Relaxed structures: I4/mmm Bi2O2Se(103) on P4/nmm AgLaOS(001)

2 cells of Bi2O2Se(103) on 4 of AgLaOS(001), with [010] along [100]; the film is strained by +4.3% and −4.0% in the plane and +0.6% along its normal. The learned potential PET-MAD placed the film on the substrate, for up to three pairs of terminations. DFT then relaxed up to 6 Å on each side of the interface, with the rest of the substrate held and the rest of the film rigid, and the same atoms of each slab alone.

The strained slab of I4/mmm Bi2O2Se(103) alone (32 Bi, 32 O and 16 Se atoms), relaxed in r2SCAN+rVV10:
80
Lattice="4.0521 0 0 0 16.2085 0 0 0 34.56" pbc="T T F"
O 3.202 6.088 6.696
O 0.941 14.193 6.697
Bi 3.203 3.95 7.311
Bi 0.939 12.055 7.311
Bi 1.577 7.056 7.544
Bi 2.566 15.161 7.545
Se 1.181 1.578 7.555
Se 2.96 9.681 7.555
O 1.173 4.811 8.105
O 2.969 12.916 8.104
O 3.149 3.696 9.52
O 0.993 11.801 9.52
Bi 3.095 1.445 10.029
Bi 1.05 9.549 10.029
Se 2.901 7.037 10.111
Se 1.241 15.141 10.111
Bi 1.165 4.529 10.33
Bi 2.978 12.633 10.33
O 1.123 2.334 10.914
O 3.02 10.439 10.915
O 3.084 1.11 12.344
O 1.058 9.214 12.344
Bi 1.058 6.953 12.929
Bi 3.084 15.057 12.929
Se 3.082 4.502 13.036
Se 1.056 12.607 13.036
Bi 1.061 2 13.142
Bi 3.087 10.105 13.142
O 3.083 7.87 13.727
O 1.057 15.974 13.727
O 1.058 6.642 15.171
O 3.084 14.746 15.171
Bi 1.058 4.38 15.756
Bi 3.084 12.484 15.756
Se 3.082 1.93 15.863
Se 1.056 10.034 15.863
Bi 3.087 7.532 15.97
Bi 1.061 15.636 15.97
O 3.083 5.298 16.555
O 1.057 13.402 16.555
O 1.058 4.069 17.998
O 3.084 12.174 17.998
Bi 1.058 1.808 18.584
Bi 3.084 9.912 18.584
Se 1.056 7.462 18.69
Se 3.082 15.566 18.69
Bi 3.087 4.96 18.797
Bi 1.061 13.064 18.797
O 3.083 2.725 19.382
O 1.057 10.83 19.382
O 1.058 1.497 20.826
O 3.084 9.601 20.826
Bi 3.084 7.34 21.411
Bi 1.058 15.444 21.411
Se 1.056 4.889 21.517
Se 3.082 12.994 21.517
Bi 3.087 2.387 21.624
Bi 1.061 10.492 21.624
O 3.083 0.153 22.209
O 1.057 8.257 22.209
O 3.067 7.033 23.641
O 1.042 15.137 23.641
Bi 3.005 4.812 24.22
Bi 0.979 12.916 24.22
Se 1.181 2.357 24.407
Se 3.207 10.461 24.407
Bi 1.046 7.899 24.523
Bi 3.072 16.004 24.523
O 1.008 5.677 25.022
O 3.034 13.781 25.022
O 2.979 4.57 26.448
O 0.953 12.674 26.448
Bi 2.487 2.224 26.968
Se 3.038 7.85 27.003
Bi 0.461 10.328 26.968
Se 1.012 15.955 27.003
Bi 0.904 5.364 27.243
Bi 2.93 13.468 27.243
O 0.91 3.263 27.843
O 2.936 11.367 27.843
